Relaxed structures from a DFT study of an N vacancy near the interface of SiO2 on Si3N4

They can include metastable forms and reference structures, such as a clean host or a free molecule. Learned potentials proposed many of the starting structures, and made any amorphous part.

A periodic cell (H11N80O75Si97, charge -2, net moment 1 μB), relaxed in r2SCAN:
263
Lattice="11.3 0 0 0 11.3 0 0.0291 0.0511 25.4063" pbc="T T T"
O 6.361 10.134 0.122
Si 6.918 8.61 0.248
N 1.845 6.466 0.341
Si 3.266 9.728 0.297
O 10.551 10.582 0.31
O 9.041 5.918 0.374
N 10.768 7.857 0.431
Si 9.694 2.259 0.686
O 5.039 5.924 0.801
N 4.24 8.367 0.815
O 11.153 2.948 0.915
N 1.726 9.266 0.862
Si 1.215 2.006 1.043
Si 6.175 4.807 1.105
N 3.841 11.147 1.06
N 8.374 3.112 1.29
Si 3.534 3.826 1.316
Si 5.573 10.918 1.263
Si 10.061 6.614 1.431
N 6.332 1.05 1.585
O 2.624 2.525 1.641
N 5.144 3.515 1.718
N 9.321 0.87 1.807
N 6.685 7.957 1.833
Si 10.679 11.126 1.879
N 11.26 5.501 2.001
Si 1.582 6.128 1.968
Si 7.837 1.605 2.065
N 0.744 0.872 2.193
N 2.769 4.953 2.324
N 7.168 5.282 2.444
Si 5.091 8.421 2.386
Si 1.369 9.19 2.571
Si 5.581 2.156 2.715
Si 8.105 3.895 2.817
N 11.043 9.764 2.833
N 5.277 10.067 2.778
N 9.211 7.099 2.919
Si 3.823 11.028 2.87
Si 7.456 6.926 2.977
H 10.33 9.06 2.986
N 1.541 7.54 3.068
N 7.136 2.545 3.397
Si 11.046 4.612 3.467
H 3.682 6.917 3.511
N 2.459 10.182 3.481
N 4.373 1.268 3.61
N 0.95 3.418 3.727
N 9.557 3.843 3.745
N 4.479 7.502 3.708
Si 0.788 1.684 3.825
Si 2.455 4.24 3.853
H 9.805 1.862 4.111
N 10.545 1.247 4.41
N 11.236 5.99 4.641
Si 9.727 6.709 4.574
N 6.901 7.361 4.596
N 2.498 5.67 4.721
Si 1.418 6.918 4.735
N 2.046 1.131 4.878
N 3.511 3.522 4.98
Si 3.607 1.857 5.114
Si 1.997 10.701 5.094
H 7.467 2.456 5.227
N 8.524 5.535 5.162
Si 5.318 7.221 5.194
Si 9.117 3.992 5.492
N 0.43 10.365 5.628
Si 10.381 0.268 5.75
N 9.335 7.775 5.866
N 8.138 2.686 5.963
Si 3.377 4.982 5.971
N 4.932 5.675 6.037
Si 7.861 6.837 5.958
N 1.927 7.698 6.208
N 3.199 10.129 6.19
N 9.008 10.667 6.217
H 5.688 10.708 6.253
H 10.991 4.898 6.414
N 5.157 8.293 6.573
N 4.285 1.523 6.656
N 10.302 4.2 6.662
Si 3.441 8.525 6.812
Si 9.344 9.1 6.904
Si 4.453 11.109 6.921
N 10.862 0.831 7.259
Si 0.465 10.605 7.343
N 2.309 5.133 7.351
N 7.071 6.576 7.425
Si 5.869 5.27 7.456
Si 7.548 2.474 7.574
N 6.15 3.548 7.625
Si 1.882 6.77 7.737
N 7.801 9.221 7.785
Si 8.201 11.012 7.806
N 6.879 0.851 7.919
Si 6.426 8.183 7.905
N 10.807 9.31 7.949
N 1.748 0.144 8.098
Si 4.777 2.53 8.086
Si 10.322 3.694 8.281
N 3.237 7.646 8.31
N 0.664 3.069 8.358
Si 0.617 1.396 8.462
N 8.987 2.659 8.521
Si 2.023 4.018 8.635
N 4.376 10.781 8.618
N 3.368 3.092 8.863
N 4.964 5.516 8.863
N 0.612 6.942 8.894
Si 5.804 0.334 9.277
Si 9.373 1.118 9.348
Si 0.303 8.605 9.291
Si 2.74 10.913 9.394
Si 4.356 6.987 9.454
N 5.668 8.109 9.489
H 5.278 4.911 9.611
N 10.249 4.851 9.55
N 5.221 1.856 9.674
N 11.047 1.002 9.894
N 1.773 9.502 9.851
N 1.745 4.849 10.126
H 9.483 4.674 10.185
Si 0.267 5.737 10.166
N 6.541 10.575 10.327
Si 3.667 2.22 10.382
N 2.673 0.863 10.56
N 8.431 1.144 10.739
Si 8.355 10.594 10.673
H 8.808 7.051 10.95
N 10.954 8.657 10.866
Si 5.846 9.141 10.862
N 3.876 6.485 11.04
Si 2.933 5.003 11.333
Si 1.183 9.258 11.448
Si 0.538 1.014 11.456
N 3.671 3.456 11.677
Si 9.963 7.546 11.713
N 11.155 6.238 11.802
N 4.403 9.182 11.906
O 6.938 8.7 12.03
N 0.86 10.708 12.245
Si 3.731 7.641 12.311
Si 8.861 1.114 12.368
N 2.017 8.028 12.424
N 8.644 10.713 12.498
N 10.485 1.639 12.579
O 2.216 5.418 12.751
Si 1.124 6.615 12.905
O 5.55 4.693 12.998
N 5.953 11.063 13.047
Si 7.298 9.945 13.063
Si 4.415 3.522 13.26
N 9.576 8.148 13.279
H 9.926 9.107 13.329
Si 4.482 10.257 13.315
O 7.784 1.806 13.432
O 3.138 11.123 13.573
O 5.18 2.194 13.711
N 4.631 7.058 13.766
Si 1.552 10.789 13.775
Si 6.379 1.162 13.919
Si 5.96 5.945 13.935
O 7.438 6.677 13.918
Si 11.201 1.917 14.062
O 0.976 3.129 14.202
O 0.776 6.861 14.492
Si 8.373 7.922 14.479
O 0.745 0.615 14.58
O 3.437 3.785 14.585
N 7.447 9.361 14.69
O 1.353 9.47 14.691
N 4.75 9.576 14.927
O 10.092 2.182 15.214
Si 4.443 7.941 15.239
O 6.405 0.526 15.448
Si 2.094 3.292 15.364
O 6.106 5.185 15.38
Si 1.434 8.04 15.409
Si 6.221 10.189 15.628
O 2.957 7.657 15.79
O 9.104 7.754 15.925
O 2.338 1.869 16.18
O 5.514 7.433 16.386
O 1.428 4.338 16.475
Si 6.247 6.023 16.743
Si 10.164 1.965 16.792
O 10.402 5.757 16.844
O 0.756 8.219 16.875
O 8.698 1.471 17.209
Si 9.241 6.811 17.215
Si 1.637 0.895 17.312
O 0.029 0.952 17.257
O 6.126 9.994 17.261
Si 0.114 4.634 17.405
O 7.743 6.175 17.364
O 1.935 10.573 17.45
O 10.489 3.33 17.579
O 5.426 5.168 17.81
Si 1.192 9.246 18.059
O 4.674 2.785 18.34
Si 7.937 1.781 18.578
O 7.262 3.259 18.584
O 9.635 7.532 18.641
Si 5.802 10.775 18.637
O 2.232 1.579 18.673
Si 5.78 3.908 18.732
O 11.088 9.716 18.736
O 4.336 0.149 18.771
O 6.778 0.725 18.805
O 0.514 5.095 18.897
Si 3.792 1.646 19.085
O 2.082 8.399 19.167
Si 9.967 8.857 19.526
O 9.02 1.514 19.747
O 8.556 9.607 19.772
O 6.016 9.836 19.957
O 5.718 4.574 20.204
O 3.841 6.562 20.197
Si 2.501 7.47 20.447
Si 0.709 4.975 20.486
O 3.894 2.126 20.629
O 1.813 3.811 20.705
O 1.311 6.439 20.908
Si 7.365 9.841 20.861
O 10.595 8.741 21.038
Si 4.832 5.606 21.079
Si 8.963 0.983 21.27
O 10.641 4.548 21.307
Si 3.115 3.25 21.48
O 7.665 11.311 21.534
O 10.243 0.058 21.616
O 2.887 8.448 21.696
O 3.955 4.556 21.962
O 5.805 6.516 21.977
O 7.289 8.687 22.001
O 8.965 2.393 22.079
Si 10.848 9.945 22.126
O 1.13 10.248 22.356
Si 10.054 3.54 22.478
O 2.669 2.449 22.785
Si 6.833 7.381 22.873
O 11.307 2.671 22.989
Si 2.208 9.194 22.951
O 8.118 6.464 23.269
O 10.156 9.439 23.492
Si 1.43 2.924 23.675
O 9.369 4.322 23.723
O 1.479 4.605 23.754
O 1.304 8.13 23.783
O 3.717 6.542 24.002
O 3.254 9.811 24.042
N 6.151 7.772 24.394
Si 8.368 5.365 24.455
Si 2.58 5.494 24.576
H 9.59 1.826 24.721
O 1.545 1.852 24.884
O 6.956 4.768 25.03
Si 4.741 7.162 25.141
Si 10.007 9.256 25.09
O 3.409 4.231 25.169
O 8.489 8.865 25.347
Si 1.121 7.984 25.383

A periodic cell (H11N80O75Si97, charge -3), relaxed in r2SCAN:
263
Lattice="11.3 0 0 0 11.3 0 0.0291 0.0511 25.4063" pbc="T T T"
O 6.239 10.143 0.147
Si 6.825 8.629 0.224
O 8.976 5.895 0.341
N 1.743 6.461 0.335
Si 3.174 9.717 0.336
N 10.669 7.863 0.422
O 10.438 10.59 0.387
O 4.98 5.886 0.726
Si 9.572 2.217 0.758
N 4.14 8.332 0.783
O 11.031 2.921 0.936
N 1.63 9.263 0.903
Si 1.099 1.998 1.104
Si 6.103 4.759 1.065
N 3.728 11.127 1.12
N 8.247 3.072 1.33
Si 3.438 3.809 1.321
Si 5.46 10.889 1.329
Si 9.964 6.605 1.42
N 6.236 1.006 1.667
O 2.519 2.519 1.669
N 5.049 3.481 1.695
N 6.588 7.944 1.78
N 9.223 0.859 1.929
N 11.16 5.487 1.988
Si 1.476 6.114 1.964
Si 10.578 11.116 1.967
Si 7.726 1.581 2.17
N 0.618 0.885 2.283
N 2.675 4.949 2.315
N 7.073 5.271 2.396
Si 4.985 8.363 2.354
Si 1.271 9.177 2.628
Si 5.462 2.138 2.751
Si 7.993 3.897 2.845
N 5.138 9.993 2.807
Si 7.345 6.912 2.933
N 9.098 7.104 2.867
N 10.948 9.753 2.912
Si 3.701 10.981 2.943
N 1.433 7.515 3.067
H 10.223 9.059 3.063
H 3.563 6.786 3.344
N 6.999 2.576 3.437
Si 10.93 4.614 3.472
N 4.249 1.238 3.628
N 4.341 7.373 3.589
N 2.321 10.167 3.582
N 0.843 3.423 3.726
N 9.455 3.844 3.751
Si 2.349 4.221 3.841
Si 0.676 1.702 3.935
H 9.688 1.697 4.366
Si 9.598 6.758 4.545
N 6.72 7.346 4.511
N 11.099 6.001 4.618
N 10.544 1.304 4.725
N 2.38 5.638 4.725
Si 1.292 6.881 4.731
N 3.408 3.487 4.946
N 1.937 1.118 4.958
Si 3.511 1.83 5.137
N 8.39 5.576 5.103
Si 5.141 7.117 5.096
H 7.405 2.488 5.21
Si 1.836 10.699 5.23
Si 9.017 4.066 5.502
N 9.149 7.857 5.747
N 8.075 2.741 5.941
Si 7.713 6.907 5.877
N 0.354 10.34 5.939
Si 10.341 0.19 5.993
Si 3.284 4.934 5.954
N 4.853 5.578 5.975
N 8.897 10.691 5.969
N 1.759 7.657 6.197
Si 7.136 10.975 6.173
N 3.045 10.127 6.278
N 4.873 8.191 6.423
H 10.7 5.197 6.534
H 5.382 10.588 6.515
N 4.173 1.534 6.688
N 10.136 4.383 6.731
Si 3.229 8.491 6.786
Si 8.946 9.208 6.821
Si 4.167 11.149 7.088
N 7.256 9.336 7.161
N 2.256 5.096 7.346
N 6.918 6.616 7.34
Si 5.791 5.269 7.421
Si 7.531 2.45 7.543
N 10.609 0.574 7.679
N 6.134 3.571 7.656
Si 1.769 6.722 7.726
Si 6.149 8.202 7.68
Si 0.378 10.265 7.731
N 6.834 0.892 7.818
N 10.058 9.127 8.049
Si 4.798 2.522 8.108
N 1.754 0.138 8.231
N 0.634 3.021 8.238
Si 10.294 3.691 8.265
N 3.101 7.623 8.293
N 9.018 2.58 8.421
Si 0.635 1.345 8.493
Si 1.995 3.973 8.616
N 4.883 5.565 8.828
N 0.458 6.817 8.836
N 4.33 10.937 8.763
N 3.366 3.082 8.883
Si 11.28 8.512 9.018
Si 5.848 0.394 9.165
Si 9.529 1.14 9.311
Si 4.271 7.045 9.416
N 5.581 8.193 9.373
H 5.252 4.999 9.583
Si 2.766 11.007 9.567
N 5.223 1.868 9.748
N 10.243 4.717 9.661
N 11.153 1.108 10.006
N 1.752 4.806 10.137
Si 0.253 5.677 10.177
N 2.436 9.556 10.211
N 6.643 10.627 10.21
Si 3.677 2.321 10.432
H 9.64 4.312 10.369
Si 8.251 11.17 10.52
N 2.472 1.116 10.76
N 8.55 1.601 10.816
N 11.107 8.714 10.751
Si 5.962 9.157 10.754
H 8.951 7.175 10.909
N 3.889 6.514 11.028
Si 2.962 5.038 11.329
Si 0.736 0.863 11.401
Si 1.366 9.237 11.373
N 3.768 3.537 11.711
Si 10.126 7.639 11.658
N 11.239 6.283 11.807
O 7.165 8.754 11.845
N 4.65 9.136 11.948
N 8.816 10.803 12.168
Si 9.139 1.239 12.338
Si 3.825 7.668 12.301
N 0.923 10.653 12.287
N 2.116 8.038 12.494
N 10.846 1.663 12.573
O 2.261 5.404 12.77
O 5.73 4.754 12.95
Si 1.212 6.635 12.926
Si 7.531 9.988 12.884
N 6.159 11.093 12.987
Si 4.607 3.58 13.233
N 9.755 8.228 13.244
Si 4.697 10.241 13.273
H 10.22 9.124 13.373
O 3.306 11.048 13.517
O 8.102 1.712 13.557
O 5.449 2.265 13.605
N 4.735 7.053 13.769
Si 1.719 10.732 13.762
Si 6.596 1.184 13.877
Si 6.112 6.005 13.894
O 7.57 6.782 13.86
Si 0.169 1.915 14.099
O 1.221 3.14 14.225
Si 8.539 7.996 14.424
O 0.884 6.856 14.533
O 1.022 0.625 14.597
O 3.671 3.781 14.619
N 7.684 9.484 14.563
O 1.462 9.477 14.744
N 4.955 9.578 14.89
O 10.312 2.184 15.193
Si 4.589 7.957 15.226
O 6.312 5.219 15.324
O 6.524 0.572 15.412
Si 2.316 3.324 15.404
Si 1.566 8.036 15.429
Si 6.412 10.229 15.547
O 3.104 7.705 15.808
O 9.204 7.782 15.901
O 2.501 1.904 16.248
O 5.663 7.437 16.371
O 1.611 4.384 16.488
Si 6.397 6.024 16.708
Si 10.312 1.994 16.776
O 10.545 5.784 16.815
O 0.879 8.204 16.898
O 8.819 1.56 17.163
Si 9.37 6.827 17.184
O 6.305 10.014 17.187
Si 1.756 0.895 17.329
O 0.146 0.954 17.253
Si 0.27 4.674 17.39
O 7.885 6.168 17.35
O 10.659 3.357 17.547
O 2.032 10.569 17.476
O 5.551 5.151 17.746
Si 1.272 9.247 18.08
O 4.74 2.805 18.382
Si 8.04 1.807 18.538
O 7.344 3.273 18.597
O 9.745 7.536 18.621
Si 5.916 10.786 18.552
O 4.452 0.171 18.706
O 6.89 0.737 18.728
O 2.315 1.558 18.714
Si 5.861 3.926 18.726
O 11.159 9.724 18.74
O 0.617 5.119 18.899
Si 3.878 1.638 19.109
O 2.122 8.4 19.215
Si 10.037 8.857 19.526
O 9.111 1.502 19.705
O 8.611 9.582 19.75
O 6.084 9.836 19.871
O 5.764 4.612 20.183
O 3.827 6.531 20.212
Si 0.748 4.959 20.497
Si 2.509 7.458 20.493
O 3.935 2.083 20.668
O 1.848 3.79 20.713
Si 7.402 9.827 20.818
O 1.318 6.427 20.951
Si 4.837 5.585 21.082
O 10.625 8.745 21.053
Si 8.991 0.982 21.232
O 10.661 4.521 21.278
Si 3.13 3.206 21.511
O 7.689 11.309 21.47
O 10.263 0.062 21.602
O 2.887 8.432 21.745
O 8.95 2.396 22.027
O 4.001 4.502 21.961
O 5.778 6.527 21.966
O 7.277 8.689 21.968
Si 10.853 9.957 22.144
O 1.135 10.258 22.352
Si 10.041 3.533 22.457
O 2.639 2.431 22.817
Si 6.797 7.399 22.864
O 11.273 2.645 22.986
Si 2.181 9.192 22.982
O 8.069 6.469 23.261
O 10.143 9.499 23.514
Si 1.385 2.908 23.702
O 9.323 4.323 23.672
O 1.412 4.596 23.726
O 1.244 8.152 23.802
O 3.627 6.522 23.979
O 3.193 9.833 24.078
Si 8.309 5.344 24.428
N 6.068 7.796 24.354
Si 2.488 5.492 24.58
H 9.464 1.764 24.795
O 1.457 1.858 24.932
O 6.902 4.723 24.986
Si 4.668 7.149 25.104
Si 9.924 9.28 25.108
O 3.296 4.213 25.171
O 8.388 8.901 25.271
Si 1.031 7.992 25.402

A periodic cell (H11N80O75Si97, charge -2, net moment 1 μB), relaxed in r2SCAN:
263
Lattice="11.3 0 0 0 11.3 0 0.0291 0.0511 25.4063" pbc="T T T"
O 6.235 10.143 0.148
Si 6.822 8.629 0.223
O 8.966 5.893 0.346
N 1.739 6.464 0.332
Si 3.166 9.718 0.328
N 10.665 7.865 0.422
O 10.437 10.591 0.38
Si 9.576 2.227 0.746
O 4.972 5.895 0.74
N 4.135 8.339 0.789
O 11.029 2.931 0.947
N 1.623 9.265 0.897
Si 1.097 2.005 1.103
Si 6.095 4.766 1.062
N 3.721 11.127 1.12
N 8.244 3.077 1.32
Si 3.432 3.814 1.321
Si 5.454 10.892 1.321
Si 9.959 6.608 1.412
N 6.226 1.011 1.657
O 2.515 2.524 1.683
N 5.043 3.487 1.701
N 6.581 7.949 1.788
N 9.218 0.863 1.918
N 11.156 5.495 1.991
Si 1.472 6.121 1.959
Si 10.572 11.119 1.953
Si 7.721 1.587 2.139
N 0.608 0.892 2.285
N 2.669 4.955 2.317
N 7.067 5.268 2.403
Si 4.978 8.373 2.355
Si 1.26 9.181 2.615
Si 5.458 2.144 2.74
Si 7.992 3.893 2.836
N 5.14 10.006 2.814
Si 7.337 6.91 2.927
N 9.091 7.104 2.868
N 10.937 9.757 2.909
Si 3.693 10.985 2.932
H 10.216 9.05 3.015
N 1.428 7.523 3.066
N 7.002 2.561 3.434
H 3.542 6.825 3.368
Si 10.928 4.619 3.466
N 4.255 1.237 3.636
N 4.331 7.399 3.607
N 2.309 10.175 3.571
N 0.835 3.428 3.737
N 9.455 3.838 3.745
Si 2.341 4.23 3.838
Si 0.662 1.705 3.928
H 9.673 1.686 4.344
Si 9.591 6.757 4.535
N 6.716 7.335 4.517
N 11.093 6.011 4.625
N 10.524 1.295 4.717
N 2.372 5.647 4.725
Si 1.288 6.893 4.727
N 3.404 3.5 4.946
N 1.927 1.125 4.958
Si 3.497 1.844 5.12
N 8.396 5.561 5.107
Si 5.137 7.132 5.104
H 7.382 2.531 5.203
Si 1.825 10.701 5.21
Si 9.03 4.05 5.49
N 9.118 7.856 5.739
N 8.068 2.734 5.935
Si 7.702 6.872 5.87
N 0.338 10.341 5.928
Si 10.329 0.2 5.997
Si 3.272 4.944 5.953
N 4.839 5.597 5.991
N 8.845 10.712 6.013
N 1.768 7.668 6.196
N 3.062 10.129 6.246
H 5.46 10.717 6.317
N 4.898 8.219 6.442
H 10.733 5.154 6.504
Si 7.19 10.946 6.538
N 4.189 1.55 6.671
N 10.149 4.357 6.718
Si 3.238 8.495 6.79
Si 8.963 9.174 6.827
Si 4.177 11.163 7.029
N 2.246 5.101 7.346
N 6.922 6.61 7.346
N 7.273 9.334 7.278
Si 5.782 5.269 7.426
Si 7.543 2.476 7.543
N 10.613 0.574 7.676
N 6.128 3.561 7.653
Si 1.769 6.729 7.725
Si 6.143 8.172 7.723
Si 0.387 10.268 7.721
N 6.871 0.871 7.823
N 10.076 9.124 8.038
Si 4.762 2.545 8.098
N 1.77 0.145 8.2
N 0.632 3.019 8.242
Si 10.297 3.692 8.265
N 3.112 7.616 8.289
N 9.017 2.577 8.424
Si 0.643 1.343 8.489
Si 1.981 3.985 8.62
N 4.364 10.896 8.688
N 4.886 5.558 8.837
N 0.464 6.828 8.835
N 3.353 3.094 8.883
Si 11.295 8.521 9.024
Si 5.832 0.377 9.18
Si 9.536 1.141 9.334
Si 4.264 7.036 9.432
N 5.583 8.176 9.398
Si 2.779 10.996 9.534
N 10.242 4.726 9.65
H 5.268 5.006 9.598
N 5.209 1.857 9.706
N 11.166 1.091 10.001
N 1.746 4.811 10.138
Si 0.25 5.688 10.179
N 2.449 9.551 10.186
N 6.638 10.624 10.213
Si 3.671 2.322 10.429
H 9.623 4.342 10.356
Si 8.254 11.161 10.535
N 2.489 1.1 10.729
N 11.121 8.727 10.749
N 8.559 1.594 10.817
Si 5.965 9.148 10.779
H 8.962 7.2 10.892
N 3.89 6.503 11.036
Si 2.958 5.032 11.336
Si 0.744 0.85 11.404
Si 1.39 9.235 11.367
N 3.769 3.529 11.705
Si 10.13 7.655 11.658
N 11.238 6.294 11.802
O 7.179 8.755 11.846
N 4.653 9.129 11.954
N 8.821 10.8 12.173
Si 9.148 1.236 12.347
Si 3.833 7.657 12.315
N 0.952 10.65 12.28
N 2.124 8.032 12.48
N 10.857 1.655 12.568
O 2.253 5.397 12.77
O 5.725 4.751 12.945
Si 1.212 6.636 12.927
Si 7.541 9.981 12.901
N 6.168 11.086 12.984
Si 4.609 3.573 13.238
N 9.752 8.23 13.244
Si 4.707 10.238 13.284
H 10.239 9.111 13.401
O 3.32 11.056 13.511
O 8.105 1.709 13.553
O 5.454 2.256 13.591
N 4.736 7.046 13.772
Si 1.737 10.73 13.766
Si 6.6 1.178 13.879
Si 6.115 5.997 13.898
O 7.57 6.779 13.853
Si 0.174 1.91 14.102
O 1.226 3.132 14.222
Si 8.54 7.986 14.43
O 0.888 6.863 14.529
O 1.024 0.615 14.591
O 3.672 3.771 14.614
N 7.687 9.477 14.572
O 1.488 9.469 14.734
N 4.96 9.571 14.892
O 10.309 2.171 15.185
Si 4.594 7.95 15.234
O 6.316 5.21 15.323
O 6.526 0.565 15.411
Si 2.317 3.316 15.408
Si 1.573 8.033 15.437
Si 6.414 10.223 15.56
O 3.11 7.693 15.813
O 9.211 7.773 15.9
O 2.501 1.895 16.245
O 5.677 7.431 16.365
O 1.616 4.38 16.485
Si 6.404 6.014 16.71
Si 10.309 1.989 16.773
O 10.557 5.784 16.814
O 0.878 8.21 16.895
O 0.146 0.95 17.246
O 8.816 1.558 17.16
Si 9.377 6.819 17.187
O 6.301 10.01 17.194
Si 1.755 0.892 17.335
O 7.893 6.157 17.346
Si 0.275 4.669 17.39
O 10.66 3.355 17.535
O 2.032 10.567 17.478
O 5.552 5.148 17.745
Si 1.269 9.248 18.084
O 4.737 2.805 18.385
Si 8.038 1.806 18.537
O 7.342 3.272 18.596
O 9.748 7.532 18.621
Si 5.911 10.787 18.56
O 4.447 0.171 18.708
O 6.889 0.734 18.727
O 2.311 1.561 18.715
Si 5.859 3.924 18.729
O 11.154 9.725 18.739
O 0.619 5.109 18.901
Si 3.875 1.639 19.112
O 2.118 8.397 19.214
Si 10.034 8.856 19.525
O 9.11 1.503 19.704
O 8.606 9.575 19.753
O 6.079 9.835 19.877
O 5.763 4.612 20.185
O 3.825 6.529 20.212
Si 0.746 4.956 20.499
Si 2.506 7.455 20.491
O 3.933 2.081 20.672
O 1.842 3.785 20.724
Si 7.398 9.827 20.82
O 1.315 6.424 20.951
Si 4.834 5.583 21.082
O 10.625 8.745 21.053
Si 8.986 0.984 21.23
O 10.656 4.522 21.282
Si 3.129 3.204 21.513
O 7.687 11.309 21.471
O 10.26 0.065 21.604
O 2.885 8.43 21.743
O 8.944 2.396 22.029
O 3.998 4.502 21.965
O 5.771 6.526 21.973
O 7.271 8.693 21.975
Si 10.849 9.959 22.139
O 1.13 10.261 22.356
Si 10.035 3.533 22.455
O 2.638 2.431 22.824
Si 6.792 7.4 22.862
O 11.265 2.645 22.994
Si 2.178 9.193 22.974
O 8.065 6.473 23.266
O 10.136 9.497 23.51
Si 1.381 2.908 23.697
O 9.316 4.32 23.677
O 1.408 4.595 23.731
O 1.241 8.152 23.797
O 3.625 6.526 23.984
O 3.19 9.83 24.076
Si 8.303 5.344 24.425
N 6.066 7.794 24.36
Si 2.486 5.492 24.575
H 9.474 1.771 24.785
O 1.454 1.864 24.937
O 6.894 4.729 24.99
Si 4.664 7.152 25.107
Si 9.92 9.281 25.1
O 3.295 4.218 25.175
O 8.386 8.903 25.288
Si 1.025 7.991 25.393
